Relaxed structures from a DFT study of P substituting for Si at the coincidence interface of Si-terminated CoSi2(111) with Ti(0001)

They can include metastable forms and reference structures, such as a clean host or a free molecule. Learned potentials proposed many of the starting structures, and made any amorphous part.

A periodic cell (Co35PSi69Ti48), relaxed in r2SCAN with the first 33 atoms held:
153
Lattice="9.3964 3.255 0 -7.5171 6.51 0 0 0 24.5495" pbc="T T T"
Ti -2.582 3.976 19.993
Ti -0.262 5.551 19.993
Ti -2.786 6.772 19.993
Ti 3.938 2.813 20.149
Ti 2.344 4.962 20.149
Ti 5.002 5.268 20.149
Ti 0.181 2.94 20.342
Ti -5.064 4.898 20.342
Ti -0.746 8.461 20.342
Ti 1.876 1.006 20.948
Ti 7.598 4.386 20.948
Ti 1.81 7.652 20.948
Si 1.96 3.298 22.224
Si 5.571 3.313 22.224
Si 3.753 6.433 22.224
Si 0.003 0.008 22.316
Si -1.723 3.297 22.284
Si -3.803 6.368 22.284
Si -0.104 6.634 22.284
Co 3.776 2.086 22.809
Co -1.877 5.433 22.825
Co 1.795 5.466 22.809
Co 5.712 5.491 22.809
Co 0.103 2.148 22.915
Co -5.711 5.361 22.915
Co -0.022 8.79 22.915
Si -3.765 4.341 23.73
Si 0.013 4.343 23.73
Si 3.761 4.348 23.66
Si -1.878 7.614 23.73
Si 1.922 1.044 23.759
Si 7.541 4.407 23.759
Si 1.82 7.592 23.759
Si 3.777 2.174 0.64
Si -1.866 5.44 0.642
Si 1.882 5.439 0.64
Si 5.659 5.449 0.642
Si 0.038 2.188 0.687
Si -5.633 5.418 0.688
Si -0.001 8.712 0.688
Co -3.738 4.353 1.44
Co 0.014 4.363 1.441
Co 3.775 4.354 1.373
Co -1.87 7.607 1.443
Co 1.914 1.093 1.454
Co 7.53 4.376 1.456
Co 1.878 7.594 1.453
Si 0.017 0.014 2.218
Si -1.859 3.284 2.216
Si 1.903 3.275 2.204
Si 5.648 3.275 2.21
Si -3.733 6.517 2.221
Si 0.004 6.523 2.224
Si 3.775 6.517 2.207
Si -3.728 4.363 3.745
Si 0.034 4.372 3.745
Si 3.791 4.364 3.71
Si -1.855 7.625 3.748
Si 1.909 1.105 3.751
Si 7.551 4.367 3.755
Si 1.907 7.617 3.751
Co 0.033 0.017 4.517
Co -1.844 3.284 4.511
Co 1.918 3.28 4.501
Co 5.669 3.287 4.513
Co -3.732 6.53 4.518
Co 0.026 6.545 4.523
Co 3.791 6.529 4.507
Si 0.037 2.192 5.266
Si 3.794 2.194 5.273
Si -5.606 5.443 5.289
Si 1.91 5.449 5.262
Si -1.848 5.453 5.281
Si 5.673 5.455 5.285
Si 0.031 8.712 5.299
Si 0.049 0.021 6.813
Si -1.831 3.298 6.801
Si 1.927 3.282 6.801
Si 5.688 3.3 6.814
Si -3.717 6.537 6.812
Si 3.81 6.544 6.808
Si 0.03 6.557 6.819
Co 0.039 2.192 7.558
Co 3.82 2.187 7.583
Co -5.582 5.448 7.604
Co -1.846 5.462 7.585
Co 1.914 5.467 7.56
Co 5.706 5.483 7.601
Co 0.041 8.729 7.617
Si 0.036 4.367 8.345
Si 3.807 4.378 8.273
Si 1.924 1.118 8.358
Si -3.699 4.391 8.428
Si 7.561 4.384 8.414
Si -1.815 7.615 8.41
Si 1.929 7.635 8.38
Si 0.033 2.197 9.79
Si 3.841 2.181 9.844
Si 1.932 5.476 9.818
Si -5.57 5.48 9.872
Si -1.808 5.454 9.85
Si 5.7 5.496 9.855
Si 0.069 8.745 9.873
Co 0.074 4.359 10.649
Co 3.827 4.384 10.552
Co 1.907 1.139 10.686
Co 1.965 7.673 10.727
Co -3.706 4.44 10.827
Co 7.546 4.391 10.829
Co -1.745 7.599 10.778
Si 2.012 3.338 11.271
Si 3.807 6.493 11.327
Si 5.607 3.289 11.361
Si 0.202 6.397 11.388
Si -3.682 6.724 11.416
Si 0.077 0.062 11.454
P -2.467 3.019 11.939
Ti -0.189 2.543 12.345
Ti -1.833 5.329 12.588
Ti -0.036 8.508 12.603
Ti -5.433 5.519 12.725
Ti 3.774 4.293 13.197
Ti 2.216 1.683 13.283
Ti 2.153 6.956 13.306
Ti 1.02 4.613 13.392
Ti -2.63 8.179 13.432
Ti 6.717 4.363 13.512
Ti 5.2 6.591 13.591
Ti -0.169 0.259 14.122
Ti -1.926 3.601 15.135
Ti -3.293 6.06 15.13
Ti -0.545 6.075 15.181
Ti 0.587 2.85 15.36
Ti -0.964 8.707 15.436
Ti 2.721 5.475 15.534
Ti 3.308 2.826 15.572
Ti 5.401 4.643 15.637
Ti 4.03 7.77 15.551
Ti 1.506 7.886 15.84
Ti 1.756 0.619 15.877
Ti 8.316 4.031 16.406
Ti 0.845 4.826 17.443
Ti -2.814 7.987 17.428
Ti -3.804 3.301 17.482
Ti -1.963 5.365 17.609
Ti 3.723 4.405 17.903
Ti -0.04 7.477 17.935
Ti -1.127 2.699 17.988
Ti -4.683 6.095 18.033
Ti 1.824 2.218 18.152
Ti 6.405 3.729 18.181
Ti 2.743 7.039 18.212
Ti 0.003 0.006 18.972

A slab (Co35PSi69Ti48, net moment 16.5 μB), relaxed in r2SCAN with the first 33 atoms held:
153
Lattice="9.3964 3.255 0 -7.5171 6.51 0 0 0 35.7" pbc="T T F"
Ti -2.58 3.977 13.349
Ti -0.26 5.552 13.349
Ti -2.784 6.773 13.349
Ti 3.94 2.814 13.506
Ti 2.346 4.963 13.506
Ti 5.004 5.27 13.506
Ti 0.183 2.941 13.698
Ti -5.062 4.899 13.698
Ti -0.744 8.462 13.698
Ti 1.878 1.007 14.305
Ti 7.6 4.387 14.305
Ti 1.812 7.653 14.305
Si -1.721 3.299 15.64
Si 1.962 3.299 15.58
Si 5.573 3.314 15.58
Si -3.801 6.369 15.64
Si 3.755 6.434 15.58
Si -0.102 6.635 15.64
Si 0.005 0.009 15.672
Co 3.778 2.088 16.165
Co -1.875 5.434 16.181
Co 1.797 5.467 16.165
Co 5.714 5.493 16.165
Co 0.105 2.149 16.272
Co -5.709 5.362 16.272
Co -0.02 8.791 16.272
Si 3.763 4.349 17.016
Si 1.924 1.046 17.115
Si -3.763 4.343 17.086
Si 0.015 4.344 17.086
Si 7.544 4.408 17.115
Si -1.876 7.615 17.086
Si 1.822 7.593 17.115
Ti 4.757 1.667 6.499
Ti 3.773 4.345 6.507
Ti 0.96 4.832 6.501
Ti -1.868 5.43 6.533
Ti 5.598 6.537 6.501
Ti 1.889 2.106 6.628
Ti -0.944 2.66 6.594
Ti 6.654 3.837 6.63
Ti -4.729 6.018 6.588
Ti 2.773 7.095 6.624
Ti 0.073 7.615 6.587
Ti 0.012 0.006 6.835
Ti -2.199 3.782 8.727
Ti -0.276 5.969 8.725
Ti -3.131 6.541 8.726
Ti 3.425 2.724 8.751
Ti 0.639 3.265 8.765
Ti -4.997 4.345 8.761
Ti 5.348 4.856 8.753
Ti 2.539 5.456 8.75
Ti -1.244 8.682 8.761
Ti 1.562 0.585 9.026
Ti 8.134 4.313 9.032
Ti 1.617 8.137 9.023
Ti 4.8 1.744 11.082
Ti 3.765 4.348 11.1
Ti 0.995 4.761 11.082
Ti -1.872 5.435 11.13
Ti 5.507 6.543 11.081
Ti -0.967 2.747 11.266
Ti -4.652 5.995 11.266
Ti 0.009 7.563 11.266
Ti 1.924 2.112 11.477
Ti 6.625 3.874 11.481
Ti 2.752 7.062 11.48
Ti 0.008 0.011 12.13
Si 3.77 2.167 18.546
Si -1.875 5.434 18.546
Si 1.871 5.435 18.546
Si 5.651 5.446 18.545
Si 0.029 2.18 18.591
Si -5.643 5.412 18.59
Si -0.008 8.709 18.59
Co 3.765 4.349 19.279
Co 0.001 4.354 19.349
Co 1.907 1.085 19.362
Co -3.749 4.348 19.35
Co 7.518 4.371 19.363
Co -1.877 7.6 19.35
Co 1.867 7.588 19.363
Si 0.005 0.007 20.118
Si -1.874 3.276 20.13
Si 1.892 3.267 20.104
Si 5.636 3.267 20.11
Si -3.742 6.509 20.13
Si -0.007 6.513 20.129
Si 3.763 6.511 20.111
Si 3.764 4.349 21.619
Si 1.887 1.09 21.662
Si -3.753 4.346 21.657
Si 0.006 4.351 21.657
Si 7.523 4.352 21.662
Si -1.877 7.604 21.657
Si 1.881 7.603 21.662
Co 0.005 0.008 22.416
Co -1.871 3.263 22.428
Co 1.89 3.264 22.399
Co 5.637 3.267 22.409
Co -3.755 6.514 22.427
Co 0.002 6.519 22.427
Co 3.761 6.511 22.41
Si 0.011 2.178 23.175
Si 3.762 2.177 23.172
Si -5.636 5.426 23.179
Si -1.877 5.431 23.185
Si 1.883 5.428 23.173
Si 5.64 5.432 23.176
Si 0 8.691 23.176
Si 0.003 0.006 24.718
Si -1.877 3.26 24.73
Si 1.884 3.261 24.703
Si 5.64 3.26 24.716
Si -3.753 6.513 24.729
Si 0.002 6.515 24.726
Si 3.761 6.516 24.72
Co 0.009 2.176 25.477
Co 3.76 2.178 25.475
Co -5.636 5.43 25.481
Co -1.874 5.428 25.487
Co 1.88 5.425 25.476
Co 5.638 5.428 25.479
Co 0.002 8.686 25.477
Si 1.886 1.085 26.265
Si -3.756 4.341 26.268
Si 0.002 4.342 26.268
Si 3.764 4.345 26.263
Si 7.519 4.343 26.262
Si -1.873 7.596 26.265
Si 1.884 7.601 26.263
Si -0.008 2.167 27.758
Si 3.773 2.167 27.756
Si -5.636 5.449 27.788
Si -1.858 5.418 27.791
Si 1.882 5.442 27.758
Si 5.623 5.417 27.787
Si 0.003 8.684 27.781
Co -3.756 4.341 28.55
Co 1.884 1.137 28.562
Co 0.047 4.317 28.564
Co 3.718 4.317 28.559
Co 7.527 4.348 28.552
Co -1.884 7.601 28.554
Co 1.883 7.589 28.553
Si -1.881 3.265 29.195
P 1.882 3.257 29.21
Si 5.644 3.266 29.199
Si -7.51 6.507 29.201
Si -3.76 6.505 29.195
Si -0.005 6.513 29.201
Si 3.768 6.513 29.195

A slab (Co35PSi69Ti48, net moment 14.4 μB), relaxed in r2SCAN with the first 33 atoms held:
153
Lattice="9.3964 3.255 0 -7.5171 6.51 0 0 0 35.7" pbc="T T F"
Ti -2.58 3.977 13.349
Ti -0.26 5.552 13.349
Ti -2.784 6.773 13.349
Ti 3.94 2.814 13.506
Ti 2.346 4.963 13.506
Ti 5.004 5.27 13.506
Ti 0.183 2.941 13.698
Ti -5.062 4.899 13.698
Ti -0.744 8.462 13.698
Ti 1.878 1.007 14.305
Ti 7.6 4.387 14.305
Ti 1.812 7.653 14.305
Si -1.721 3.299 15.64
Si 1.962 3.299 15.58
Si 5.573 3.314 15.58
Si -3.801 6.369 15.64
Si 3.755 6.434 15.58
Si -0.102 6.635 15.64
Si 0.005 0.009 15.672
Co 3.778 2.088 16.165
Co -1.875 5.434 16.181
Co 1.797 5.467 16.165
Co 5.714 5.493 16.165
Co 0.105 2.149 16.272
Co -5.709 5.362 16.272
Co -0.02 8.791 16.272
Si 3.763 4.349 17.016
Si 1.924 1.046 17.115
Si -3.763 4.343 17.086
Si 0.015 4.344 17.086
Si 7.544 4.408 17.115
Si -1.876 7.615 17.086
Si 1.822 7.593 17.115
P 1.305 3.576 5.053
Ti -0.874 2.819 6.274
Ti 6.475 3.889 6.441
Ti 3.431 4.217 6.362
Ti -2.021 5.514 6.476
Ti -0.105 7.702 6.497
Ti -4.868 5.931 6.575
Ti 2.69 6.973 6.577
Ti 4.616 1.682 6.703
Ti 5.467 6.509 6.709
Ti 1.729 1.931 6.807
Ti 1.796 9.696 6.903
Ti 0.759 4.924 6.952
Ti -2.147 3.875 8.686
Ti 5.135 4.697 8.706
Ti 6.278 2.292 8.788
Ti 7.893 4.479 8.755
Ti -0.65 6.19 8.806
Ti -3.406 6.474 8.771
Ti 3.155 2.759 8.857
Ti 0.443 3.059 8.928
Ti 2.603 5.499 8.884
Ti 4.154 7.719 8.873
Ti 1.413 7.954 8.906
Ti 1.198 0.472 9.397
Ti 0.849 4.88 10.893
Ti 4.763 1.707 11.014
Ti 5.504 6.514 10.961
Ti -1.948 5.445 11.132
Ti 3.775 4.327 11.151
Ti -1.044 2.693 11.29
Ti 0.033 7.559 11.328
Ti 6.568 3.872 11.418
Ti -4.692 6.066 11.357
Ti 1.913 2.235 11.484
Ti 2.775 7.099 11.454
Ti 0.04 0.034 12.254
Si 3.77 2.168 18.546
Si -1.876 5.435 18.545
Si 1.87 5.435 18.546
Si 5.652 5.447 18.545
Si 0.028 2.181 18.591
Si -5.643 5.411 18.59
Si -0.008 8.709 18.59
Co -0.002 4.354 19.348
Co 3.765 4.351 19.279
Co 1.906 1.084 19.361
Co -3.749 4.348 19.352
Co 7.517 4.371 19.365
Co -1.878 7.6 19.351
Co 1.867 7.588 19.364
Si 0.005 0.007 20.12
Si -1.875 3.276 20.135
Si 1.891 3.267 20.103
Si 5.636 3.268 20.113
Si -3.742 6.51 20.134
Si -0.008 6.512 20.132
Si 3.763 6.511 20.116
Si 3.765 4.351 21.616
Si 1.888 1.089 21.658
Si -3.752 4.347 21.659
Si 0.005 4.351 21.652
Si 7.524 4.354 21.663
Si -1.878 7.605 21.658
Si 1.881 7.601 21.663
Co 0.007 0.006 22.419
Co -1.872 3.265 22.436
Co 1.89 3.264 22.391
Co 5.639 3.269 22.413
Co -3.754 6.513 22.435
Co 0.001 6.52 22.431
Co 3.764 6.513 22.418
Si 0.013 2.178 23.168
Si 3.762 2.18 23.164
Si -5.635 5.426 23.187
Si -1.875 5.432 23.192
Si 1.883 5.427 23.164
Si 5.641 5.433 23.184
Si 0.001 8.692 23.182
Si 0.002 0.001 24.719
Si -1.882 3.261 24.736
Si 1.884 3.262 24.69
Si 5.646 3.262 24.718
Si -3.749 6.51 24.736
Si 0.001 6.521 24.728
Si 3.764 6.523 24.727
Co 0.007 2.173 25.465
Co 3.765 2.179 25.462
Co -5.636 5.438 25.5
Co -1.867 5.428 25.504
Co 1.88 5.429 25.462
Co 5.634 5.425 25.497
Co 0.003 8.687 25.491
Si 1.888 1.101 26.249
Si 3.75 4.341 26.247
Si -3.755 4.343 26.256
Si 0.014 4.335 26.252
Si 7.523 4.351 26.262
Si -1.88 7.6 26.264
Si 1.886 7.596 26.261
Si -0.009 2.166 27.755
Si 3.774 2.168 27.752
Si -1.836 5.401 27.804
Si 1.881 5.447 27.754
Si 5.595 5.407 27.8
Si -5.633 5.478 27.802
Si 0.003 8.686 27.787
Co 1.887 1.146 28.527
Co -3.756 4.342 28.532
Co 0.052 4.313 28.527
Co 3.709 4.316 28.523
Co 7.509 4.347 28.55
Co -1.874 7.589 28.552
Co 1.888 7.608 28.55
Si -1.896 3.265 29.159
Si 5.646 3.257 29.173
Si 9.394 3.256 29.175
Si -3.749 6.49 29.16
Si 0.002 6.52 29.175
Si 3.775 6.527 29.158

A slab (Co35PSi69Ti48, net moment 16.5 μB), relaxed in r2SCAN with the first 33 atoms held:
153
Lattice="9.3964 3.255 0 -7.5171 6.51 0 0 0 35.7" pbc="T T F"
Ti -2.58 3.977 13.349
Ti -0.26 5.552 13.349
Ti -2.784 6.773 13.349
Ti 3.94 2.814 13.506
Ti 2.346 4.963 13.506
Ti 5.004 5.27 13.506
Ti 0.183 2.941 13.698
Ti -5.062 4.899 13.698
Ti -0.744 8.462 13.698
Ti 1.878 1.007 14.305
Ti 7.6 4.387 14.305
Ti 1.812 7.653 14.305
Si -1.721 3.299 15.64
Si 1.962 3.299 15.58
Si 5.573 3.314 15.58
Si -3.801 6.369 15.64
Si 3.755 6.434 15.58
Si -0.102 6.635 15.64
Si 0.005 0.009 15.672
Co 3.778 2.088 16.165
Co -1.875 5.434 16.181
Co 1.797 5.467 16.165
Co 5.714 5.493 16.165
Co 0.105 2.149 16.272
Co -5.709 5.362 16.272
Co -0.02 8.791 16.272
Si 3.763 4.349 17.016
Si 1.924 1.046 17.115
Si -3.763 4.343 17.086
Si 0.015 4.344 17.086
Si 7.544 4.408 17.115
Si -1.876 7.615 17.086
Si 1.822 7.593 17.115
Ti 4.74 1.657 6.498
Ti 3.758 4.335 6.508
Ti 0.945 4.822 6.5
Ti -1.885 5.422 6.532
Ti 5.582 6.529 6.502
Ti 1.874 2.096 6.631
Ti -0.96 2.653 6.593
Ti 6.639 3.828 6.626
Ti -4.747 6.008 6.591
Ti 2.758 7.085 6.623
Ti 0.057 7.605 6.584
Ti 9.393 3.253 6.835
Ti -2.213 3.776 8.728
Ti -0.29 5.96 8.723
Ti -3.147 6.533 8.725
Ti 3.411 2.715 8.753
Ti 0.624 3.257 8.766
Ti 5.334 4.847 8.752
Ti 2.525 5.447 8.75
Ti 4.384 7.591 8.763
Ti -1.259 8.673 8.757
Ti 1.544 0.577 9.033
Ti 8.118 4.306 9.029
Ti 1.601 8.127 9.018
Ti 4.793 1.74 11.082
Ti 3.761 4.345 11.101
Ti 0.989 4.757 11.082
Ti -1.878 5.431 11.13
Ti 5.5 6.54 11.082
Ti -0.973 2.74 11.268
Ti -4.657 5.992 11.266
Ti 0.001 7.558 11.265
Ti 1.919 2.11 11.479
Ti 6.618 3.869 11.479
Ti 2.745 7.061 11.479
Ti 0.004 0.009 12.13
Si 3.769 2.167 18.545
Si -1.873 5.433 18.546
Si 1.871 5.435 18.545
Si 5.65 5.445 18.545
Si 0.029 2.181 18.592
Si -5.643 5.413 18.59
Si -0.008 8.709 18.59
Co -3.748 4.347 19.349
Co 3.762 4.349 19.28
Co -1.877 7.599 19.348
Co 1.906 1.086 19.363
Co 0.003 4.353 19.35
Co 7.518 4.371 19.364
Co 1.867 7.589 19.363
Si 0.005 0.008 20.12
Si -1.872 3.276 20.131
Si 1.891 3.266 20.112
Si 5.636 3.267 20.108
Si -3.742 6.509 20.128
Si -0.007 6.513 20.128
Si 3.763 6.51 20.109
Si 3.761 4.348 21.619
Si 1.886 1.092 21.663
Si -3.749 4.344 21.656
Si 0.008 4.35 21.658
Si 7.524 4.354 21.663
Si -1.877 7.604 21.654
Si 1.881 7.606 21.662
Co 0.004 0.012 22.421
Co -1.867 3.263 22.431
Co 1.888 3.262 22.414
Co 5.638 3.267 22.405
Co -3.755 6.513 22.423
Co 0.002 6.521 22.424
Co 3.762 6.512 22.407
Si 0.009 2.177 23.202
Si 3.765 2.175 23.17
Si -5.636 5.426 23.172
Si -1.875 5.433 23.179
Si 1.883 5.431 23.169
Si 5.64 5.432 23.168
Si -0.001 8.692 23.173
Si 0.002 0.01 24.72
Si -1.869 3.261 24.728
Si 1.882 3.257 24.718
Si 5.638 3.261 24.713
Si -3.753 6.511 24.722
Si 0.004 6.518 24.723
Si 3.763 6.514 24.716
Co 0.007 2.176 25.527
Co 3.763 2.174 25.471
Co -5.64 5.428 25.471
Co -1.875 5.431 25.48
Co 1.885 5.424 25.469
Co 5.645 5.434 25.469
Co 0.002 8.687 25.474
Si 1.905 1.076 26.245
Si 7.504 4.332 26.245
Si 0.005 4.366 26.248
Si -3.759 4.347 26.26
Si 3.771 4.345 26.255
Si -1.874 7.6 26.261
Si 1.881 7.591 26.259
P 0.005 2.174 27.747
Si 3.756 2.176 27.778
Si -5.656 5.439 27.775
Si -1.875 5.423 27.783
Si 1.884 5.406 27.774
Si 5.662 5.442 27.774
Si 0.009 8.689 27.779
Co 1.825 1.122 28.531
Co 0.004 4.274 28.533
Co 3.792 4.348 28.541
Co -3.773 4.364 28.545
Co 7.583 4.377 28.53
Co -1.875 7.599 28.543
Co 1.873 7.569 28.545
Si -1.924 3.286 29.247
Si 1.933 3.286 29.244
Si 5.678 3.274 29.183
Si -3.785 6.538 29.184
Si -0.002 6.475 29.185
Si 3.762 6.513 29.195
Si 1.884 9.711 29.246
